Relaxed point defects in HgSe31ZnMg30 (P4mm)

Each is one defect in a periodic cell, named by the atoms that it adds and removes. Nearby atoms may have rearranged, and its site needn't be the most stable one. Unless it was free, the lattice is the bulk crystal's, which may come from another functional.

One interstitial Hg atom (Hg2Mg30Se31Zn, charge -4), loosely relaxed in r2SCAN+rVV10:
64
Lattice="0 0 10.8921 10.9035 0 0 0 10.9035 0" pbc="T T T"
Mg 0.04 0.017 2.51
Mg 5.484 0.022 2.647
Mg 0.073 5.474 2.648
Mg 2.764 8.219 2.646
Se 8.208 0.022 2.736
Mg 2.769 2.723 2.657
Mg 8.253 2.732 2.664
Se 5.513 2.76 2.696
Se 2.804 5.471 2.721
Mg 5.507 5.473 2.656
Se 8.226 5.473 2.692
Se 0.058 8.166 2.732
Se 5.516 8.184 2.689
Mg 8.255 8.212 2.663
Se 0.061 2.766 2.783
Se 2.782 0.022 2.899
Se 5.609 0.016 5.315
Se 0.052 5.511 5.302
Se 0.028 0.011 5.436
Mg 2.801 0.018 5.403
Mg 8.276 0.02 5.439
Mg 5.509 2.733 5.405
Mg 0.077 2.756 5.406
Se 2.815 2.792 5.397
Se 8.218 2.764 5.396
Mg 2.789 5.469 5.4
Se 5.543 5.476 5.374
Mg 8.261 5.471 5.405
Se 2.811 8.142 5.386
Mg 0.075 8.215 5.413
Mg 5.508 8.211 5.403
Se 8.224 8.178 5.393
Se 2.961 0.004 7.889
Se 0.06 2.908 8.006
Mg 5.523 0.012 8.094
Se 8.098 0.016 8.119
Mg 8.278 2.701 8.149
Se 5.514 2.772 8.102
Mg 0.082 5.458 8.052
Se 2.831 5.461 8.067
Mg 5.513 5.464 8.121
Se 8.205 5.463 8.1
Se 0.067 8.003 8.066
Mg 2.756 8.224 8.149
Se 5.521 8.156 8.099
Mg 8.283 8.226 8.146
Zn 0.189 0.048 8.158
Mg 2.752 2.679 8.163
Hg 10.859 0.104 10.697
Hg 2.651 0.015 10.82
Mg 0.094 2.761 10.805
Mg 5.493 2.754 10.834
Mg 2.835 5.461 10.821
Mg 8.245 5.459 10.835
Se 2.818 7.949 10.844
Mg 5.479 8.206 10.832
Mg 0.042 8.305 10.814
Se 5.607 0.008 10.876
Se 8.123 2.781 10.853
Se 2.878 2.972 10.855
Se 0.017 5.473 10.864
Se 5.589 5.505 10.853
Se 8.156 8.127 10.851
Mg 8.255 10.887 10.882

One interstitial Hg atom (Hg2Mg30Se31Zn, charge +1, atomic moments summing to 0.6 μB), relaxed in r2SCAN+rVV10:
64
Lattice="0 0 10.8921 10.9035 0 0 0 10.9035 0" pbc="T T T"
Mg 5.462 2.752 0.047
Mg 2.751 5.462 0.047
Se 5.463 5.464 0.037
Mg 2.917 0.015 0.072
Mg 7.998 0.008 0.106
Se 2.684 2.684 0.052
Se 8.246 2.674 0.056
Mg 0.015 2.917 0.071
Mg 8.175 5.459 0.056
Mg 0.008 7.998 0.106
Se 2.673 8.246 0.056
Mg 5.459 8.175 0.056
Se 8.244 8.244 0.068
Hg 10.876 10.876 2.104
Se 0.012 2.806 2.75
Se 2.807 0.012 2.75
Mg 5.444 0.007 2.779
Se 8.078 0.005 2.78
Mg 2.736 2.737 2.79
Se 5.461 2.745 2.751
Mg 8.186 2.733 2.798
Mg 0.007 5.444 2.779
Se 2.744 5.461 2.751
Mg 5.46 5.461 2.777
Se 8.176 5.456 2.756
Se 0.005 8.078 2.78
Mg 2.733 8.186 2.798
Se 5.456 8.175 2.756
Mg 8.181 8.181 2.806
Se 0.014 0.015 5.298
Mg 2.738 0.017 5.455
Se 5.463 0.013 5.511
Mg 8.192 0.012 5.467
Mg 0.016 2.739 5.455
Se 2.74 2.74 5.498
Mg 5.466 2.742 5.491
Se 8.195 2.735 5.507
Se 0.013 5.463 5.51
Mg 2.742 5.466 5.49
Se 5.465 5.465 5.498
Mg 8.187 5.465 5.494
Mg 0.012 8.192 5.467
Se 2.735 8.195 5.507
Mg 5.465 8.187 5.495
Se 8.193 8.193 5.511
Zn 0.044 0.041 7.636
Se 2.708 0.017 8.218
Mg 5.466 0.015 8.179
Se 8.238 0.014 8.239
Se 0.017 2.708 8.217
Mg 2.743 2.743 8.207
Se 5.467 2.736 8.234
Mg 8.193 2.741 8.213
Mg 0.015 5.465 8.179
Se 2.736 5.467 8.234
Mg 5.464 5.465 8.201
Se 8.194 5.466 8.24
Se 0.013 8.237 8.239
Mg 2.74 8.193 8.213
Se 5.466 8.194 8.241
Mg 8.192 8.192 8.219
Hg 0.001 0.003 10.189
Se 5.457 0.01 10.888
Se 0.01 5.458 10.888

One interstitial Hg atom (Hg2Mg30Se31Zn, charge -1, atomic moments summing to 0.5 μB), loosely relaxed in r2SCAN+rVV10:
64
Lattice="0 0 10.8921 10.9035 0 0 0 10.9035 0" pbc="T T T"
Mg 2.908 0.108 0.024
Mg 0.108 2.909 0.025
Mg 8.213 5.481 0.006
Mg 5.481 8.213 0.007
Se 8.236 8.235 0.01
Se 2.703 8.283 -0.001
Mg 8.153 0.012 0.076
Mg 0.012 8.154 0.077
Hg 10.765 10.762 1.695
Se 2.788 0.019 2.708
Mg 5.395 0.014 2.724
Mg 2.733 2.732 2.723
Mg 8.209 2.7 2.74
Se 0.02 2.786 2.708
Se 5.468 2.773 2.704
Mg 0.015 5.393 2.724
Se 2.773 5.468 2.704
Mg 5.464 5.463 2.714
Se 8.162 5.451 2.705
Mg 2.701 8.208 2.74
Se 5.452 8.161 2.705
Se 7.97 0.007 2.764
Se 0.008 7.967 2.765
Mg 8.21 8.209 2.753
Se 10.884 10.883 5.254
Mg 2.703 0.028 5.421
Se 5.44 0.012 5.429
Mg 8.143 0.023 5.377
Mg 0.028 2.704 5.421
Mg 5.475 2.737 5.434
Se 8.189 2.743 5.449
Se 2.76 2.759 5.436
Se 0.013 5.439 5.429
Mg 2.738 5.474 5.434
Se 5.475 5.474 5.437
Mg 8.202 5.464 5.436
Mg 0.023 8.141 5.377
Se 2.744 8.189 5.45
Mg 5.465 8.201 5.437
Se 8.188 8.188 5.469
Zn 10.551 10.547 7.551
Se 2.876 0.022 8.103
Mg 5.446 0.021 8.114
Se 0.022 2.877 8.1
Mg 0.021 5.446 8.114
Mg 5.468 5.468 8.15
Se 8.074 0.01 8.164
Mg 2.731 2.731 8.152
Mg 8.233 2.739 8.159
Se 5.49 2.774 8.167
Se 2.774 5.49 8.168
Se 8.17 5.469 8.182
Se 0.011 8.073 8.164
Mg 2.739 8.232 8.159
Se 5.469 8.169 8.182
Mg 8.168 8.168 8.184
Hg 0.319 0.327 9.822
Se 5.499 0.03 10.861
Se 8.283 2.703 10.891
Se 2.819 2.818 10.886
Mg 5.524 2.776 10.882
Se 0.031 5.499 10.86
Mg 2.776 5.523 10.882
Se 5.5 5.5 10.877

One interstitial Hg atom (Hg2Mg30Se31Zn, charge -3, atomic moments summing to 0.4 μB), loosely relaxed in r2SCAN+rVV10:
64
Lattice="0 0 10.8921 10.9035 0 0 0 10.9035 0" pbc="T T T"
Mg 0.042 0.006 2.551
Mg 5.483 0.02 2.654
Se 8.212 0.018 2.731
Mg 2.78 2.724 2.657
Mg 8.246 2.731 2.671
Se 0.06 2.751 2.71
Se 5.518 2.761 2.68
Mg 0.075 5.471 2.662
Se 2.799 5.471 2.717
Mg 5.506 5.473 2.664
Se 8.234 5.473 2.688
Se 0.06 8.177 2.709
Mg 2.777 8.22 2.655
Se 5.516 8.183 2.682
Mg 8.246 8.21 2.672
Se 2.778 0.023 2.897
Se 5.607 0.02 5.316
Se 0.052 5.486 5.323
Se 0.025 0.019 5.437
Mg 2.812 0.018 5.4
Mg 8.267 0.019 5.439
Mg 0.08 2.745 5.405
Mg 5.512 2.734 5.402
Se 2.805 2.797 5.392
Se 8.237 2.765 5.393
Mg 2.795 5.473 5.401
Se 5.544 5.471 5.376
Mg 8.255 5.473 5.407
Se 2.805 8.145 5.388
Mg 0.078 8.211 5.415
Mg 5.51 8.211 5.403
Se 8.237 8.179 5.395
Se 2.955 0.014 7.886
Mg 5.518 0.018 8.091
Se 8.092 0.022 8.12
Zn 0.183 0.065 8.119
Mg 2.767 2.697 8.145
Mg 8.271 2.707 8.136
Se 5.518 2.78 8.11
Se 0.062 2.908 8.057
Mg 0.082 5.478 8.066
Se 2.827 5.471 8.071
Mg 5.513 5.473 8.116
Se 8.212 5.467 8.108
Se 0.064 8.044 8.088
Mg 2.765 8.235 8.142
Se 5.523 8.161 8.107
Mg 8.274 8.231 8.137
Hg 10.839 0.017 10.677
Hg 2.648 0.036 10.818
Mg 5.496 2.745 10.831
Mg 0.092 2.789 10.803
Se 2.837 2.977 10.849
Mg 2.832 5.478 10.824
Mg 8.239 5.466 10.837
Se 2.81 7.977 10.848
Mg 0.058 8.162 10.833
Mg 5.488 8.205 10.832
Se 5.579 0.017 10.878
Se 8.195 2.77 10.853
Se 0.014 5.465 10.871
Se 5.582 5.483 10.854
Se 8.192 8.153 10.851
Mg 8.203 10.901 10.882

One interstitial Zn atom (HgMg30Se31Zn2, charge +2), loosely relaxed in r2SCAN+rVV10:
64
Lattice="0 0 10.8921 10.9035 0 0 0 10.9035 0" pbc="T T T"
Mg 2.935 0.014 0.019
Se 5.458 0.011 0.02
Mg 7.979 0.01 0.023
Se 2.69 2.691 0.019
Se 8.235 2.687 0.017
Mg 5.46 2.761 0.016
Mg 0.014 2.935 0.019
Se 0.01 5.458 0.019
Mg 2.76 5.46 0.016
Se 5.462 5.463 0.017
Mg 8.164 5.461 0.019
Mg 0.01 7.979 0.023
Se 2.687 8.237 0.017
Mg 5.461 8.165 0.019
Se 8.235 8.235 0.017
Se 2.627 0.016 2.692
Se 8.285 0.012 2.695
Se 0.016 2.63 2.693
Mg 2.743 2.744 2.747
Se 5.467 2.717 2.727
Mg 8.191 2.741 2.746
Se 2.718 5.467 2.727
Mg 5.466 5.466 2.75
Se 8.211 5.466 2.727
Mg 2.741 8.19 2.747
Se 5.465 8.213 2.727
Mg 8.19 8.19 2.747
Se 0.011 8.28 2.696
Mg 5.466 0.013 2.766
Mg 0.013 5.461 2.766
Zn 0.009 0.001 2.961
Se 0.009 0.009 5.446
Mg 2.746 0.015 5.459
Se 5.463 0.012 5.461
Mg 8.18 0.01 5.457
Mg 0.014 2.746 5.459
Se 2.726 2.726 5.462
Mg 5.463 2.747 5.463
Se 8.204 2.723 5.461
Se 0.012 5.464 5.462
Mg 2.746 5.463 5.463
Se 5.463 5.463 5.462
Mg 8.181 5.463 5.462
Mg 0.009 8.179 5.457
Se 2.723 8.205 5.461
Mg 5.463 8.181 5.462
Se 8.201 8.202 5.462
Zn 0.005 0.004 7.937
Se 2.637 0.011 8.235
Mg 5.457 0.014 8.16
Se 8.277 0.009 8.235
Se 0.012 2.636 8.234
Mg 2.738 2.738 8.178
Se 5.463 2.717 8.198
Mg 8.188 2.739 8.177
Mg 0.013 5.457 8.16
Se 2.716 5.463 8.198
Mg 5.462 5.462 8.176
Se 8.21 5.461 8.2
Mg 2.738 8.188 8.177
Se 5.46 8.211 8.2
Mg 8.186 8.186 8.178
Se 0.009 8.278 8.235
Hg 0.003 0.003 10.848

One interstitial Zn atom (HgMg30Se31Zn2, charge +4), relaxed in r2SCAN+rVV10:
64
Lattice="0 0 10.8921 10.9035 0 0 0 10.9035 0" pbc="T T T"
Zn 1.375 1.377 1.491
Se 8.083 0.018 2.609
Se 5.494 2.714 2.631
Se 8.2 5.435 2.643
Se 2.719 5.494 2.632
Se 0.017 8.077 2.609
Se 5.435 8.201 2.643
Mg 8.119 2.753 2.698
Se 10.862 2.775 2.688
Mg 0 5.444 2.651
Mg 5.493 5.492 2.669
Mg 2.752 8.117 2.698
Mg 8.123 8.123 2.688
Se 2.775 10.86 2.685
Mg 5.448 10.901 2.652
Hg 10.656 10.648 2.812
Mg 3.007 3.006 2.928
Se 5.424 0.002 5.372
Se 2.723 2.72 5.426
Mg 5.487 2.731 5.437
Se 8.189 2.704 5.388
Se 0.003 5.423 5.368
Se 5.445 5.445 5.378
Mg 2.731 5.487 5.436
Mg 8.166 5.456 5.397
Mg 10.899 8.142 5.432
Se 2.705 8.19 5.388
Mg 5.456 8.165 5.397
Se 8.196 8.198 5.38
Mg 8.145 10.9 5.432
Se 0.009 0.008 5.451
Mg 10.893 2.714 5.47
Mg 2.716 10.892 5.472
Zn 10.854 10.838 7.914
Se 2.585 0.003 8.132
Se 0.005 2.597 8.126
Mg 2.722 2.722 8.053
Mg 8.158 2.73 8.092
Se 8.194 5.442 8.135
Mg 5.454 5.453 8.09
Mg 10.893 5.464 8.062
Mg 2.73 8.155 8.092
Se 5.443 8.197 8.135
Mg 8.163 8.162 8.104
Mg 5.477 10.891 8.064
Se 5.428 2.693 8.158
Se 2.699 5.428 8.158
Se 10.902 8.269 8.164
Se 8.286 10.902 8.168
Mg 10.769 3.044 10.624
Mg 3.046 10.767 10.63
Se 5.501 0.021 10.812
Se 2.616 2.616 10.837
Mg 5.571 2.739 10.826
Se 5.43 5.429 10.833
Se 0.022 5.498 10.814
Mg 8.157 5.481 10.83
Mg 2.74 5.569 10.826
Mg 10.886 8.028 10.793
Mg 5.481 8.155 10.83
Mg 8.031 10.886 10.796
Se 8.255 2.65 10.86
Se 8.25 8.25 10.863
Se 2.65 8.253 10.861

One interstitial Zn atom (HgMg30Se31Zn2, charge -2), relaxed in r2SCAN+rVV10:
64
Lattice="0 0 10.8921 10.9035 0 0 0 10.9035 0" pbc="T T T"
Mg 10.846 8.094 0.084
Se 0.055 2.662 2.58
Mg 2.779 2.709 2.634
Se 5.516 2.742 2.65
Mg 8.236 2.696 2.646
Mg 0.073 10.796 2.596
Mg 0.057 5.421 2.678
Se 8.226 5.438 2.674
Se 2.775 5.46 2.701
Mg 5.492 5.455 2.668
Mg 2.762 8.217 2.676
Se 5.494 8.165 2.69
Mg 8.21 8.181 2.691
Mg 5.48 10.902 2.654
Se 8.215 10.889 2.686
Se 2.773 0.014 2.845
Se 0.033 8.118 2.778
Se 5.576 0.021 5.316
Se 0.036 5.474 5.35
Mg 2.804 0.027 5.421
Mg 8.246 0.007 5.42
Mg 0.068 2.737 5.352
Mg 5.502 2.735 5.379
Se 2.784 2.794 5.375
Se 8.236 2.753 5.367
Mg 2.776 5.483 5.405
Se 5.518 5.467 5.375
Mg 8.23 5.463 5.403
Se 2.772 8.167 5.409
Mg 5.486 8.208 5.414
Se 8.217 8.173 5.407
Se 0.017 0.036 5.474
Mg 0.047 8.224 5.479
Se 2.897 0.048 7.987
Se 0.047 2.982 8.025
Mg 5.474 0.033 8.089
Se 8.059 0.026 8.117
Zn 0.079 0.277 8.149
Mg 2.768 2.744 8.113
Mg 8.241 2.727 8.099
Se 5.509 2.796 8.099
Se 2.793 5.504 8.094
Mg 5.489 5.49 8.114
Se 8.198 5.477 8.112
Mg 0.054 5.578 8.097
Se 5.489 8.174 8.123
Mg 8.226 8.234 8.139
Se 0.029 8.185 8.187
Mg 2.741 8.278 8.157
Mg 0.147 2.815 10.686
Hg 0.191 10.821 10.695
Zn 2.739 0.145 10.825
Mg 5.505 2.72 10.807
Se 8.289 2.677 10.822
Se 2.82 2.935 10.825
Mg 8.219 5.422 10.832
Mg 2.806 5.522 10.833
Mg 5.431 8.199 10.848
Mg 8.303 10.811 10.821
Se 5.44 0.019 10.87
Se 0.009 5.464 10.879
Se 5.548 5.451 10.853
Se 2.736 8.121 10.866
Se 8.131 8.122 10.863

One interstitial Zn atom (HgMg30Se31Zn2, charge -4, atomic moments summing to 0.9 μB), relaxed in r2SCAN+rVV10:
64
Lattice="0 0 10.8921 10.9035 0 0 0 10.9035 0" pbc="T T T"
Mg 2.702 0.144 0.008
Mg 0.149 2.694 0.007
Se 2.896 2.886 0.002
Zn 10.889 10.862 2.338
Mg 5.473 0.023 2.727
Mg 2.73 2.722 2.713
Mg 8.252 2.703 2.706
Se 5.491 2.784 2.737
Mg 0.03 5.461 2.727
Se 2.789 5.482 2.736
Mg 5.482 5.476 2.711
Se 8.174 5.468 2.73
Mg 2.71 8.242 2.708
Se 5.477 8.167 2.732
Mg 8.233 8.226 2.709
Se 2.861 0.026 2.783
Se 8.09 0.017 2.784
Se 0.036 2.852 2.785
Se 0.025 8.078 2.788
Mg 2.725 0.03 5.44
Se 5.479 0.022 5.42
Mg 8.226 0.015 5.439
Mg 0.036 2.717 5.437
Mg 5.488 2.734 5.443
Se 2.783 2.776 5.447
Se 8.188 2.764 5.44
Se 0.03 5.472 5.42
Mg 2.742 5.483 5.444
Se 5.483 5.476 5.437
Mg 8.222 5.466 5.441
Mg 0.021 8.219 5.443
Se 2.769 8.183 5.441
Mg 5.472 8.215 5.442
Se 8.178 8.172 5.438
Se 0.019 0.012 5.535
Se 2.874 0.024 8.093
Mg 5.456 0.022 8.13
Se 8.037 0.015 8.105
Se 5.483 2.784 8.15
Se 0.031 2.871 8.088
Mg 0.026 5.454 8.129
Se 8.167 5.463 8.148
Se 0.021 8.032 8.105
Se 5.47 8.161 8.148
Zn 0.011 0.029 8.179
Mg 2.72 2.712 8.188
Mg 8.247 2.697 8.183
Se 2.787 5.476 8.151
Mg 5.477 5.473 8.164
Mg 2.699 8.244 8.185
Mg 8.235 8.229 8.18
Hg 0.044 0.039 10.702
Se 5.481 0.025 10.887
Mg 5.529 2.762 10.888
Se 8.182 2.775 10.889
Mg 8.205 5.439 10.883
Se 0.033 5.473 10.886
Mg 2.769 5.521 10.889
Se 5.489 5.482 10.887
Se 8.088 8.084 10.887
Se 2.782 8.177 10.891
Mg 5.445 8.199 10.884
Mg 10.833 8.278 10.882
Mg 8.281 10.826 10.881

One interstitial Zn atom (HgMg30Se31Zn2, charge +1, atomic moments summing to 0.5 μB), relaxed in r2SCAN+rVV10:
64
Lattice="0 0 10.8921 10.9035 0 0 0 10.9035 0" pbc="T T T"
Se 5.458 0.011 0.022
Se 2.692 2.692 0.003
Se 8.241 2.681 0.018
Mg 5.462 2.756 0.01
Se 0.01 5.459 0.022
Mg 2.755 5.462 0.01
Se 5.461 5.461 0.019
Mg 8.168 5.458 0.023
Se 2.681 8.241 0.018
Mg 5.457 8.168 0.023
Se 8.227 8.227 0.032
Mg 7.992 -0.001 0.057
Mg -0.001 7.993 0.058
Se 2.685 0.008 2.69
Se 8.195 -0.001 2.748
Se 0.008 2.683 2.69
Mg 2.728 2.728 2.738
Se 5.458 2.728 2.718
Mg 8.19 2.724 2.749
Se 2.727 5.458 2.718
Se 8.191 5.455 2.728
Se -0.001 8.193 2.748
Mg 2.723 8.19 2.749
Se 5.454 8.191 2.728
Mg 5.449 0.007 2.772
Mg 0.007 5.447 2.772
Mg 5.459 5.459 2.75
Mg 8.185 8.185 2.762
Zn 10.876 10.87 2.799
Se 0.009 0.009 5.449
Mg 2.738 0.014 5.449
Mg 0.014 2.738 5.449
Se 2.735 2.736 5.446
Se 5.463 0.012 5.457
Mg 8.186 0.008 5.476
Mg 5.463 2.739 5.458
Se 8.194 2.732 5.46
Se 0.012 5.463 5.457
Mg 2.739 5.464 5.458
Se 5.463 5.463 5.462
Mg 8.187 5.462 5.468
Mg 0.008 8.186 5.476
Se 2.732 8.195 5.46
Mg 5.462 8.187 5.468
Se 8.191 8.191 5.475
Zn 0.058 0.059 8.078
Se 2.752 0.021 8.184
Mg 5.479 0.017 8.153
Se 8.225 0.016 8.24
Mg 2.739 2.74 8.16
Se 5.471 2.739 8.198
Mg 8.203 2.735 8.175
Se 0.02 2.752 8.183
Mg 0.016 5.479 8.153
Se 2.738 5.472 8.197
Mg 5.468 5.468 8.177
Se 8.195 5.467 8.207
Se 0.015 8.226 8.24
Mg 2.735 8.203 8.175
Se 5.467 8.195 8.207
Mg 8.199 8.2 8.187
Hg 0.002 0.002 10.858
Mg 2.925 0.018 10.874
Mg 0.018 2.925 10.874

One interstitial Zn atom (HgMg30Se31Zn2, charge -1, atomic moments summing to 0.6 μB), loosely relaxed in r2SCAN+rVV10:
64
Lattice="0 0 10.8921 10.9035 0 0 0 10.9035 0" pbc="T T T"
Mg 10.854 8.078 0.102
Se 0.046 2.661 2.599
Mg 2.772 2.719 2.637
Se 5.501 2.739 2.646
Mg 0.024 10.803 2.599
Se 2.743 0.015 2.721
Mg 5.474 0 2.671
Mg 8.225 2.702 2.663
Mg 0.044 5.425 2.698
Se 8.218 5.433 2.674
Se 2.767 5.459 2.673
Mg 5.488 5.457 2.674
Mg 2.749 8.208 2.673
Se 5.478 8.173 2.684
Mg 8.197 8.164 2.707
Se 8.217 10.883 2.698
Se 0.018 8.134 2.783
Se 5.545 0.024 5.34
Se 0.038 0.032 5.44
Mg 2.8 0.029 5.373
Mg 8.238 0.006 5.434
Mg 5.503 2.739 5.381
Se 8.235 2.745 5.376
Mg 0.06 2.751 5.363
Se 2.78 2.774 5.359
Se 0.039 5.477 5.369
Mg 2.769 5.483 5.398
Se 5.505 5.467 5.383
Mg 8.228 5.464 5.408
Se 2.769 8.189 5.399
Mg 5.486 8.206 5.416
Se 8.215 8.183 5.42
Mg 0.04 8.212 5.488
Se 2.952 0.055 7.999
Se 0.06 2.966 8.043
Mg 5.544 0.034 8.082
Se 8.15 0.027 8.148
Zn 0.194 0.287 8.09
Mg 8.257 2.732 8.105
Mg 2.781 2.759 8.087
Se 5.52 2.789 8.106
Se 2.797 5.509 8.108
Mg 5.498 5.49 8.116
Se 8.205 5.477 8.127
Mg 0.058 5.575 8.1
Se 5.494 8.18 8.129
Mg 8.231 8.227 8.146
Mg 2.751 8.269 8.141
Se 0.036 8.202 8.212
Zn 2.847 0.112 10.721
Mg 0.099 2.843 10.713
Hg 0.151 10.816 10.678
Mg 5.503 2.739 10.811
Se 8.28 2.675 10.837
Se 2.781 2.82 10.813
Mg 8.199 5.427 10.843
Mg 2.786 5.503 10.826
Se 5.449 0.02 10.867
Se 0.019 5.47 10.883
Se 5.509 5.453 10.855
Se 8.149 8.139 10.877
Se 2.727 8.174 10.86
Mg 5.436 8.186 10.851
Mg 8.212 10.828 10.875

One interstitial Zn atom (HgMg30Se31Zn2, charge -3, atomic moments summing to 0.4 μB), relaxed in r2SCAN+rVV10:
64
Lattice="0 0 10.8921 10.9035 0 0 0 10.9035 0" pbc="T T T"
Mg 5.465 0.018 2.644
Mg 2.76 2.713 2.649
Mg 2.756 8.228 2.647
Mg 0.039 10.894 2.574
Se 8.183 0.014 2.711
Mg 8.229 2.723 2.667
Se 0.04 2.756 2.717
Se 5.502 2.761 2.68
Mg 0.052 5.461 2.669
Se 2.781 5.467 2.705
Mg 5.489 5.471 2.664
Se 8.212 5.469 2.685
Se 0.04 8.156 2.729
Se 5.499 8.18 2.684
Mg 8.227 8.209 2.67
Se 2.769 0.023 2.829
Se 5.578 0.02 5.313
Se 0.035 5.483 5.334
Se 0.019 0.019 5.436
Mg 2.796 0.019 5.398
Mg 8.251 0.018 5.427
Mg 0.057 2.741 5.405
Mg 5.494 2.735 5.398
Se 2.786 2.787 5.392
Se 8.215 2.763 5.391
Mg 2.773 5.476 5.402
Se 5.518 5.472 5.375
Mg 8.233 5.472 5.406
Mg 0.054 8.212 5.427
Se 2.785 8.159 5.39
Mg 5.49 8.211 5.405
Se 8.212 8.18 5.396
Se 2.936 0.02 7.954
Mg 5.494 0.021 8.091
Se 8.066 0.025 8.121
Mg 2.749 2.702 8.141
Mg 8.243 2.716 8.13
Se 5.501 2.786 8.104
Se 0.04 2.908 8.059
Mg 0.059 5.485 8.076
Se 2.804 5.471 8.085
Mg 5.491 5.477 8.117
Se 8.19 5.469 8.109
Se 0.042 8.051 8.097
Se 5.503 8.161 8.106
Mg 8.25 8.231 8.137
Zn 0.127 0.097 8.184
Mg 2.738 8.249 8.151
Hg 0.143 0.003 10.74
Zn 2.689 0.075 10.758
Mg 5.484 2.74 10.829
Mg 0.083 2.757 10.8
Se 8.177 2.757 10.847
Se 2.828 2.904 10.846
Mg 2.814 5.478 10.829
Mg 8.225 5.463 10.835
Se 2.795 8.045 10.846
Mg 5.466 8.209 10.834
Se 8.167 8.158 10.85
Mg 8.326 10.897 10.849
Se 5.456 0.017 10.867
Se 0.013 5.461 10.873
Se 5.557 5.481 10.854
Mg 0.037 8.182 10.851

One interstitial Se atom (HgMg30Se32Zn, charge +2), loosely relaxed in r2SCAN+rVV10:
64
Lattice="0 0 10.8921 10.9035 0 0 0 10.9035 0" pbc="T T T"
Mg 7.998 0.014 0.004
Se 2.715 2.672 0.025
Se 8.278 2.663 0.04
Mg 5.492 2.754 0.007
Mg 2.791 5.452 0.003
Se 5.501 5.461 0.038
Mg 8.203 5.456 0.016
Mg 0.053 7.962 0.004
Se 2.702 8.241 0.036
Mg 5.498 8.161 0.015
Se 0.039 5.448 0.068
Se 8.303 8.262 0.051
Se 5.479 10.901 0.068
Se 10.867 10.763 2.483
Se 0.027 2.62 2.701
Se 5.489 2.684 2.72
Se 2.732 5.451 2.717
Se 8.239 5.457 2.726
Se 5.494 8.194 2.725
Se 0.032 8.267 2.736
Se 2.657 10.879 2.694
Se 8.296 10.889 2.734
Mg 2.763 2.724 2.752
Mg 8.207 2.747 2.765
Mg 0.032 5.311 2.76
Mg 5.484 5.437 2.754
Mg 8.173 8.137 2.777
Mg 2.801 8.152 2.761
Mg 5.442 10.888 2.758
Se 5.501 0.004 5.41
Se 0.043 5.469 5.413
Se 5.496 5.457 5.449
Mg 2.752 0.007 5.462
Mg 8.249 0.011 5.52
Mg 0.043 2.708 5.475
Se 2.768 2.729 5.452
Mg 5.494 2.739 5.476
Se 8.222 2.735 5.461
Mg 2.776 5.456 5.472
Mg 8.215 5.462 5.489
Mg 0.045 8.205 5.525
Se 2.771 8.185 5.457
Mg 5.497 8.175 5.488
Se 8.226 8.191 5.471
Se 0.049 0.009 5.584
Zn 0.179 0.071 7.919
Mg 5.533 0.012 8.147
Se 2.823 0.01 8.205
Se 8.211 0.014 8.23
Mg 2.775 2.744 8.17
Se 5.499 2.734 8.206
Mg 8.229 2.732 8.183
Se 0.049 2.769 8.209
Mg 0.05 5.47 8.151
Se 2.772 5.463 8.204
Mg 5.5 5.46 8.175
Se 8.228 5.465 8.219
Se 0.053 8.178 8.232
Mg 2.775 8.182 8.177
Se 5.501 8.187 8.218
Mg 8.233 8.2 8.192
Hg 0.032 0.003 10.513
Mg 2.957 0.01 10.873
Mg 0.049 2.923 10.886

One interstitial Se atom (HgMg30Se32Zn, charge +4), loosely relaxed in r2SCAN+rVV10:
64
Lattice="0 0 10.8921 10.9035 0 0 0 10.9035 0" pbc="T T T"
Mg 8.038 0.055 0.013
Se 8.285 2.747 0.041
Se 5.503 5.505 0.009
Mg 0.054 8.041 0.012
Se 2.745 8.285 0.04
Se 8.292 8.292 0.025
Se 2.731 2.729 0.093
Mg 5.553 0.026 2.746
Se 2.734 0.144 2.662
Se 8.297 0.108 2.686
Se 0.135 2.73 2.661
Se 2.789 2.781 2.703
Se 5.422 2.77 2.706
Mg 8.235 2.808 2.741
Se 2.771 5.429 2.705
Mg 0.03 5.549 2.747
Se 8.253 5.485 2.712
Mg 5.55 5.552 2.735
Mg 2.808 8.216 2.741
Mg 8.236 8.236 2.74
Se 0.106 8.295 2.685
Se 5.484 8.252 2.712
Mg 0.025 0.025 2.806
Se 0.089 0.091 5.359
Se 5.508 0.075 5.446
Se 2.783 2.78 5.371
Se 8.255 2.776 5.418
Se 0.073 5.51 5.445
Se 5.508 5.508 5.439
Se 2.776 8.255 5.419
Se 8.262 8.263 5.439
Mg 2.815 0.032 5.478
Mg 8.227 0.056 5.452
Mg 0.034 2.817 5.476
Mg 5.547 2.803 5.478
Mg 2.801 5.545 5.475
Mg 8.232 5.533 5.459
Mg 0.055 8.229 5.451
Mg 5.533 8.233 5.46
Zn 0.042 0.027 7.776
Mg 5.526 0.051 8.142
Mg 2.8 2.799 8.125
Mg 0.05 5.519 8.142
Se 2.686 0.102 8.222
Se 8.355 0.081 8.221
Se 0.105 2.688 8.22
Se 5.483 2.766 8.178
Mg 8.24 2.804 8.164
Se 2.768 5.482 8.177
Mg 5.526 5.527 8.158
Se 8.259 5.508 8.182
Mg 2.803 8.237 8.163
Mg 8.239 8.238 8.167
Se 0.08 8.345 8.22
Se 5.507 8.262 8.183
Hg 0.058 0.061 10.585
Mg 3 0.02 10.866
Se 5.514 0.076 10.884
Mg 5.555 2.818 10.85
Mg 0.022 3.003 10.867
Se 0.076 5.518 10.887
Mg 8.216 5.535 10.882
Mg 2.816 5.555 10.851
Mg 5.535 8.217 10.882
